Relaxed structures from a DFT study of these cases:
- methoxo(methyl)bis(methylcyclopentadienyl)hafnium adsorbed on a full inhibitor layer of trimethoxy(propyl)silane (bound by Si(nPr)(OMe)3 + H* → SiC5H13O2* + CH4O; 2.5 per nm²) on amorphous HfO2 with 6.7 OH per nm²
- the reaction [C5H13O2Si]* + Hf(MeCp)2Me(OMe) → Me* + [C5H13O2Si]Hf(MeCp)2(OMe)* (Hf(MeCp)2Me(OMe) = methoxo(methyl)bis(methylcyclopentadienyl)hafnium) at a full inhibitor layer of trimethoxy(propyl)silane (bound by Si(nPr)(OMe)3 + H* → SiC5H13O2* + CH4O; 2.5 per nm²) on amorphous HfO2 with 6.7 OH per nm²
- the reaction O-H* + Hf(MeCp)2Me(OMe) → O-Hf(MeCp)2Me* + MeOH (Hf(MeCp)2Me(OMe) = methoxo(methyl)bis(methylcyclopentadienyl)hafnium) at a full inhibitor layer of trimethoxy(propyl)silane (bound by Si(nPr)(OMe)3 + H* → SiC5H13O2* + CH4O; 2.5 per nm²) on amorphous HfO2 with 6.7 OH per nm²
- the reaction O-H* + Hf(MeCp)2Me(OMe) → O-Hf(MeCp)2(OMe)* + CH4 (Hf(MeCp)2Me(OMe) = methoxo(methyl)bis(methylcyclopentadienyl)hafnium) at a full inhibitor layer of trimethoxy(propyl)silane (bound by Si(nPr)(OMe)3 + H* → SiC5H13O2* + CH4O; 2.5 per nm²) on amorphous HfO2 with 6.7 OH per nm²
- methoxo(methyl)bis(methylcyclopentadienyl)hafnium adsorbed on a full inhibitor layer of trimethoxy(propyl)silane (bound by Si(nPr)(OMe)3 + H* → SiC5H13O2* + CH4O; 2.5 per nm²), less one molecule per cell, on amorphous HfO2 with 6.7 OH per nm²
- the reaction O-H* + Hf(MeCp)2Me(OMe) → O-Hf(MeCp)2Me* + MeOH (Hf(MeCp)2Me(OMe) = methoxo(methyl)bis(methylcyclopentadienyl)hafnium) at a full inhibitor layer of trimethoxy(propyl)silane (bound by Si(nPr)(OMe)3 + H* → SiC5H13O2* + CH4O; 2.5 per nm²), less one molecule per cell, on amorphous HfO2 with 6.7 OH per nm²
- the reaction O-H* + Hf(MeCp)2Me(OMe) → O-Hf(MeCp)2(OMe)* + CH4 (Hf(MeCp)2Me(OMe) = methoxo(methyl)bis(methylcyclopentadienyl)hafnium) at a full inhibitor layer of trimethoxy(propyl)silane (bound by Si(nPr)(OMe)3 + H* → SiC5H13O2* + CH4O; 2.5 per nm²), less one molecule per cell, on amorphous HfO2 with 6.7 OH per nm²
- the reaction O-[C5H13O2Si]* + Hf(MeCp)2Me(OMe) → O-Hf(MeCp)2(OMe)* + [C5H13O2Si]Me* (Hf(MeCp)2Me(OMe) = methoxo(methyl)bis(methylcyclopentadienyl)hafnium) at a full inhibitor layer of trimethoxy(propyl)silane (bound by Si(nPr)(OMe)3 + H* → SiC5H13O2* + CH4O; 2.5 per nm²), less one molecule per cell, on amorphous HfO2 with 6.7 OH per nm²

They can include metastable forms and reference structures, such as a clean host or a free molecule. Learned potentials proposed many of the starting structures, and made any amorphous part.

A slab (C23H54Hf29O68Si2), relaxed in r2SCAN+rVV10 with the first 49 atoms held:
176
Lattice="11.0452 0 0 -0.3012 10.8186 0 0 0 32.5" pbc="T T F"
H 3.936 6.808 6
O 4.147 7.473 6.655
H 0.503 1.544 7.021
H 2.618 3.776 7.005
O 1.034 0.885 7.479
O 1.971 3.436 7.627
H 6.892 8.544 7.691
O 1.544 9.102 7.869
O 9.528 8.735 8.066
Hf 3.057 7.979 8.209
H 4.377 10.627 8.22
O 2.018 6.307 8.3
O 4.565 9.685 8.312
O 6.901 8.257 8.61
Hf -0.088 9.996 8.559
O 10.165 4.413 8.75
Hf 2.333 1.742 8.914
O 4.261 1.958 8.916
Hf 1.026 4.792 8.981
H 6.879 6.044 8.958
O 9.872 0.572 9.287
O 6.962 5.309 9.578
O 7.571 2.533 9.751
Hf 8.725 8.243 9.782
O 1.72 0.124 9.932
Hf 5.617 9.168 10.042
O 1.548 3.061 10.13
Hf 8.717 4.309 10.109
O 3.958 7.954 10.117
Hf 5.618 2.347 10.356
O 9.403 6.454 10.389
O 10.53 9.066 10.431
O 5.564 0.263 10.567
Hf 8.797 1.012 10.78
O 7.66 9.826 10.836
O 0.983 5.385 10.872
O 5.046 4.194 10.951
O 6.887 7.56 10.973
O 9.74 2.813 11.216
Hf 6.206 5.764 11.69
O 1.466 8.172 11.661
Hf 0.733 10.249 11.7
Hf -0.152 6.857 11.828
Hf 0.517 3.438 11.92
O 7.726 4.499 11.956
O 4.279 2.079 12.061
O 6.846 1.814 12.203
Hf 3.387 7.977 12.179
O 5.192 9.052 12.168
O 9.958 0.156 12.261
O 0.979 1.47 12.333
O 4.17 6.109 12.338
O 10.299 5.027 12.592
O 2.828 10.17 12.575
Hf 5.157 0.315 12.665
Hf 4.015 4.015 12.68
O 9.416 8.085 12.766
Hf 7.386 8.686 12.755
O 2.114 3.799 13.198
O 6.768 6.846 13.457
O 6.656 10.443 13.517
Hf 7.425 3.112 13.672
O 5.658 4.134 13.679
O 0.464 9.885 13.723
O 0.424 6.816 13.907
Hf 10.773 1.052 13.993
O -0.082 3.141 14.219
O 3.022 8.086 14.225
O 8.837 1.722 14.268
O 4.329 0.48 14.533
Hf 10.2 5.139 14.583
Hf 10.179 8.564 14.733
Hf 2.275 10.142 14.717
O 8.257 4.679 14.767
O 7.985 8.774 14.819
H 5.681 4.911 15.046
O 1.547 1.189 15.065
Hf 7.899 0.127 15.154
O 6.542 1.873 15.179
Hf 1.851 3.355 15.165
O 3.193 4.996 15.199
Hf 7.32 6.744 15.424
Hf 1.994 6.785 15.38
O 9.635 10.511 15.396
O 9.431 6.824 15.546
O 0.743 4.971 15.878
O 5.826 5.391 15.907
O 0.963 8.512 15.865
O 5.947 8.059 16.226
Hf 4.966 1.302 16.325
O 3.464 2.716 16.258
H 5.108 7.64 16.469
H 6.022 9.565 16.587
O 3.14 10.357 16.633
O 6.217 10.574 16.653
H 8.344 3.065 16.978
O 3.285 6.766 17.009
Hf 4.195 4.644 17.147
H 9.197 4.586 17.301
H 8.585 8.427 17.261
H 0.009 10.271 17.34
O 5.504 2.967 17.534
O 7.803 6.574 17.739
C 8.743 3.712 17.767
H 3.212 7.323 17.796
H 6.356 3.236 17.92
H 0.11 5.092 18.03
C 8.411 7.814 18.145
Si 2.975 10.322 18.234
H 9.508 3.176 18.332
C 0.07 10.282 18.428
O 4.515 0.613 18.496
H 1.643 1.199 18.527
O 5.463 5.502 18.534
O 7.694 4.096 18.644
O 2.851 4.483 18.604
H 1.262 7.416 18.584
H 9.367 7.617 18.631
H 5.408 8.78 18.578
H 8.958 10.511 18.647
H 10.158 1.206 18.665
H 0.075 9.236 18.743
H 7.744 8.367 18.803
C 1.668 0.152 18.862
Si 7.008 5.596 18.865
C 10.185 0.163 18.99
C 0.115 5.557 19.002
O 3.353 8.915 18.97
C 0.76 6.783 19.297
C 4.681 8.508 19.347
H 6.32 0.214 19.414
H 4.674 7.429 19.477
C 5.409 0.786 19.599
H 5.645 1.844 19.669
H 3.256 2.118 19.881
H 1.729 0.188 19.955
H 10.178 0.156 20.085
C 10.642 5.042 20.207
H 10.098 4.118 20.33
H 4.948 8.983 20.292
Hf 2.115 4.913 20.367
H 4.934 0.455 20.524
H 0.657 2.171 20.547
C 7.256 6.074 20.662
C 0.609 7.054 20.679
C 2.844 2.556 20.773
H 5.442 3.772 20.808
H 8.796 7.595 20.83
H 7.163 8.237 20.841
C 1.466 2.628 21.096
H 7.873 5.273 21.088
H 6.251 5.922 21.075
O 3.405 6.222 21.069
H 2.033 8.602 21.078
C -0.08 5.962 21.243
C 7.784 7.409 21.198
H 0.349 9.111 21.176
C 1.038 8.288 21.395
C 3.573 3.279 21.74
C 5.055 3.456 21.779
H 4.513 7.651 22.031
H 5.556 2.523 22.052
C 3.878 6.782 22.248
C 1.345 3.383 22.287
H 10.703 5.867 22.287
H 5.346 4.206 22.514
H 1.036 8.143 22.476
C 2.633 3.793 22.673
C 7.801 7.427 22.722
H 0.424 3.615 22.798
H 4.486 6.071 22.824
H 3.066 7.122 22.902
H 8.433 6.624 23.108
H 6.798 7.279 23.127
H 8.187 8.373 23.108
H 2.875 4.403 23.531

A slab (C10H38Hf28O67Si2), relaxed in r2SCAN+rVV10 with the first 49 atoms held:
145
Lattice="11.0452 0 0 -0.3012 10.8186 0 0 0 30" pbc="T T F"
H 3.936 6.808 6
O 4.147 7.473 6.655
H 0.503 1.544 7.021
H 2.618 3.776 7.005
O 1.034 0.885 7.479
O 1.971 3.436 7.627
H 6.892 8.544 7.691
O 1.544 9.102 7.87
O 9.528 8.735 8.066
Hf 3.057 7.979 8.209
H 4.377 10.627 8.22
O 2.018 6.307 8.3
O 4.565 9.685 8.312
O 6.901 8.257 8.61
Hf -0.088 9.996 8.559
O 10.165 4.413 8.75
Hf 2.333 1.742 8.914
O 4.261 1.958 8.916
Hf 1.026 4.792 8.981
H 6.879 6.044 8.958
O 9.872 0.572 9.287
O 6.962 5.309 9.578
O 7.571 2.533 9.751
Hf 8.725 8.243 9.782
O 1.72 0.124 9.932
Hf 5.617 9.168 10.042
O 1.548 3.061 10.13
Hf 8.717 4.309 10.109
O 3.958 7.954 10.117
Hf 5.618 2.347 10.356
O 9.403 6.454 10.389
O 10.53 9.066 10.431
O 5.564 0.263 10.567
Hf 8.797 1.012 10.78
O 7.66 9.826 10.836
O 0.983 5.385 10.872
O 5.046 4.194 10.951
O 6.887 7.56 10.973
O 9.74 2.813 11.216
Hf 6.206 5.764 11.69
O 1.466 8.172 11.661
Hf 0.733 10.249 11.7
Hf -0.152 6.857 11.828
Hf 0.517 3.438 11.92
O 7.726 4.499 11.956
O 4.279 2.079 12.061
O 6.846 1.814 12.203
Hf 3.387 7.977 12.179
O 5.192 9.052 12.168
O 9.962 0.164 12.263
O 0.983 1.477 12.343
O 4.172 6.115 12.33
Hf 5.162 0.308 12.649
O 10.296 5.029 12.59
O 2.81 10.179 12.557
Hf 4.003 4.006 12.729
Hf 7.384 8.687 12.749
O 9.413 8.098 12.77
O 2.082 3.834 13.179
O 6.783 6.862 13.481
O 6.682 10.452 13.493
Hf 7.462 3.128 13.634
O 5.735 4.217 13.598
O 0.46 9.911 13.723
O 0.39 6.861 13.897
Hf 10.796 1.073 13.995
O 8.86 1.733 14.243
O 3.02 8.112 14.238
O -0.073 3.158 14.261
O 4.413 0.278 14.541
Hf 10.207 5.146 14.572
Hf 10.16 8.598 14.727
Hf 2.27 10.104 14.716
O 8.271 4.685 14.807
H 5.713 4.98 14.803
O 7.972 8.777 14.827
O 3.176 5.161 15.003
Hf 7.925 0.134 15.131
O 1.57 1.223 15.095
O 6.577 1.866 15.15
Hf 1.869 3.336 15.2
Hf 7.396 6.732 15.444
Hf 1.918 6.807 15.357
O 9.646 10.529 15.398
O 3.871 2.831 15.463
O 9.459 6.855 15.592
O 5.781 5.438 15.717
O 0.73 5.067 15.836
O 0.966 8.588 15.853
Hf 4.986 1.309 16.214
O 6.316 7.939 16.688
O 3.063 10.469 16.653
O 6.289 10.634 16.681
Hf 4.209 4.707 16.767
H 6.183 9.651 16.828
O 2.965 6.499 17.159
H 5.635 7.488 17.203
O 2.349 3.685 17.319
H 9.134 4.142 17.351
H 0.072 10.433 17.4
O 5.271 3.01 17.51
H 1.688 4.312 17.637
H 9.871 5.755 17.569
O 7.812 5.706 17.67
H 3.237 7.19 17.778
C 9.086 5.083 17.907
Si 2.908 10.416 18.243
H 5.866 3.124 18.266
O 5.202 5.68 18.335
H 10.267 1.597 18.36
H 9.263 0.15 18.522
O 4.53 0.588 18.503
C 0.055 10.576 18.482
H 1.74 1.418 18.589
C 10.197 0.618 18.846
O 3.224 8.915 18.833
C 1.684 0.378 18.941
Si 6.679 5.568 18.912
H 7.62 8.457 18.946
H -0.063 9.576 18.914
H 9.228 4.865 18.968
O 6.881 4.03 19.512
H 5.981 8.502 19.528
H 6.208 1.081 19.557
C 5.136 0.962 19.727
H 1.649 7.907 19.737
C 7.008 8.275 19.834
H 10.134 0.786 19.926
H 1.729 0.431 20.037
C 2.629 8.324 19.984
H 4.72 1.907 20.085
C 7.115 6.798 20.237
H 3.283 7.517 20.316
H 4.992 0.181 20.481
H 8.009 2.641 20.506
H 8.142 6.599 20.573
H 7.382 10.257 20.649
C 7.516 3.598 20.697
H 2.513 9.046 20.798
H 8.272 4.309 21.043
C 7.435 9.211 20.958
H 6.479 6.603 21.112
H 8.466 9.009 21.262
H 6.781 3.463 21.497
H 6.801 9.084 21.841

A slab (C24H58Hf29O68Si2), relaxed in r2SCAN+rVV10 with the first 49 atoms held:
181
Lattice="11.0452 0 0 -0.3012 10.8186 0 0 0 32.5" pbc="T T F"
H 3.936 6.808 6
O 4.147 7.473 6.655
H 0.503 1.544 7.021
H 2.618 3.776 7.005
O 1.034 0.885 7.479
O 1.971 3.436 7.627
H 6.892 8.544 7.691
O 1.544 9.102 7.869
O 9.528 8.735 8.066
Hf 3.057 7.979 8.209
H 4.377 10.627 8.22
O 2.018 6.307 8.3
O 4.565 9.685 8.312
O 6.901 8.257 8.61
Hf -0.088 9.996 8.559
O 10.165 4.413 8.75
Hf 2.333 1.742 8.914
O 4.261 1.958 8.916
Hf 1.026 4.792 8.981
H 6.879 6.044 8.958
O 9.872 0.572 9.287
O 6.962 5.309 9.578
O 7.571 2.533 9.751
Hf 8.725 8.243 9.782
O 1.72 0.124 9.932
Hf 5.617 9.168 10.042
O 1.548 3.061 10.13
Hf 8.717 4.309 10.109
O 3.958 7.954 10.117
Hf 5.618 2.347 10.356
O 9.403 6.454 10.389
O 10.53 9.066 10.431
O 5.564 0.263 10.567
Hf 8.797 1.012 10.78
O 7.66 9.826 10.836
O 0.983 5.385 10.872
O 5.046 4.194 10.951
O 6.887 7.56 10.973
O 9.74 2.813 11.216
Hf 6.206 5.764 11.69
O 1.466 8.172 11.661
Hf 0.733 10.249 11.7
Hf -0.152 6.857 11.828
Hf 0.517 3.438 11.92
O 7.726 4.499 11.956
O 4.279 2.079 12.061
O 6.846 1.814 12.203
Hf 3.387 7.977 12.179
O 5.192 9.052 12.168
O 9.961 0.183 12.265
O 0.988 1.495 12.338
O 4.183 6.126 12.348
Hf 5.166 0.301 12.637
O 10.283 5.04 12.599
O 2.782 10.193 12.552
Hf 4.033 3.959 12.813
O 9.406 8.117 12.792
Hf 7.381 8.673 12.758
O 2.068 3.992 13.146
O 6.795 6.862 13.492
O 6.712 10.453 13.479
Hf 7.482 3.159 13.59
O 5.801 4.316 13.596
O 0.445 9.92 13.72
O 0.403 6.873 13.902
Hf 10.785 1.08 13.981
O -0.054 3.166 14.231
O 3.018 8.119 14.239
O 8.86 1.764 14.289
O 4.462 0.032 14.544
Hf 10.236 5.16 14.583
Hf 10.154 8.619 14.729
O 8.284 4.725 14.844
Hf 2.234 10.097 14.753
O 3.871 2.803 14.897
H 5.729 4.977 14.866
O 7.922 8.755 14.894
O 1.584 1.231 15.03
O 6.513 1.878 14.981
Hf 7.888 0.169 15.132
Hf 1.879 3.364 15.122
O 3.201 5.225 15.093
Hf 7.453 6.701 15.449
Hf 1.936 6.808 15.355
O 9.605 10.533 15.366
O 9.497 6.865 15.576
O 0.754 5.061 15.842
O 5.816 5.422 15.795
O 0.986 8.65 15.837
Hf 4.85 1.417 15.958
O 6.51 0.067 16.706
O 3.331 0.016 16.784
H 5.252 7.798 16.802
H 0.44 1.038 16.916
Hf 4.24 4.841 16.909
O 6.213 7.871 16.877
O 3.099 6.706 17.135
H 6.065 10.014 17.103
O 2.561 3.501 17.155
O 5.163 2.938 17.368
H 9.45 2.276 17.587
H 9.102 4.798 17.57
O 7.762 6.35 17.65
H 8.516 9.051 17.734
H 3.022 7.366 17.844
H 5.925 3.033 17.945
H 1.952 3.754 17.864
H 10.551 0.086 18.024
C 0.117 0.99 17.955
H 9.813 6.367 17.985
C 8.946 5.72 18.135
H 10.876 3.135 18.175
H 0.114 8.916 18.169
C 10.304 2.206 18.273
Si 2.467 10.622 18.3
O 5.07 5.342 18.626
Si 6.822 7.535 18.599
O 2.16 9.018 18.562
H 8.205 0.204 18.737
H 0.879 7.439 18.767
C 8.167 8.862 18.759
H 4.893 9.152 18.78
C 1.348 0.868 18.85
H 7.728 3.217 18.9
C 0.858 8.527 18.863
H 1.799 1.858 18.997
H 2.314 5.509 19.223
H 8.832 5.478 19.187
H 9.033 8.402 19.249
O 4.045 0.203 19.264
H 9.916 2.174 19.294
H 4.41 7.53 19.289
C 5.225 8.253 19.298
C 7.836 10.204 19.459
H 5.621 1.733 19.726
H 3.619 3.141 19.657
H 6.796 10.223 19.797
H 1.063 0.552 19.863
C 7.306 3.183 19.895
H 0.577 8.777 19.891
C 2.325 4.9 20.12
O 7.017 6.498 20.063
C 6.218 2.4 20.332
H 5.368 8.529 20.345
H 9.788 10.578 20.328
C 3.273 3.839 20.425
Hf 5.46 4.842 20.489
H -0.113 6.313 20.452
C 8.743 10.53 20.641
C 3.635 10.76 20.66
H 3.238 9.756 20.84
C 7.796 3.904 21.015
H 8.643 4.573 21.022
H 4.932 0 21.1
H 3.289 0.682 21.138
H 8.78 0.675 21.083
H 8.673 7.215 21.094
C 1.489 5.084 21.209
C 7.59 7.109 21.214
C 0.412 6.105 21.388
H 7.156 8.097 21.392
H 8.672 9.772 21.424
C 6.041 2.649 21.717
C 2.888 3.358 21.729
H 0.795 7.062 21.762
O 4.907 5.997 21.91
H 3.446 7.438 21.973
C 7.027 3.563 22.149
H 10.718 5.756 22.114
H 7.387 6.493 22.089
C 1.848 4.128 22.202
H 3.323 2.523 22.253
H 5.299 2.195 22.353
C 4.123 6.889 22.637
H 1.378 4.037 23.174
H 4.758 7.612 23.164
H 3.516 6.351 23.372
C 7.218 4.07 23.543
H 8.122 4.676 23.617
H 6.373 4.681 23.87
H 7.317 3.24 24.246
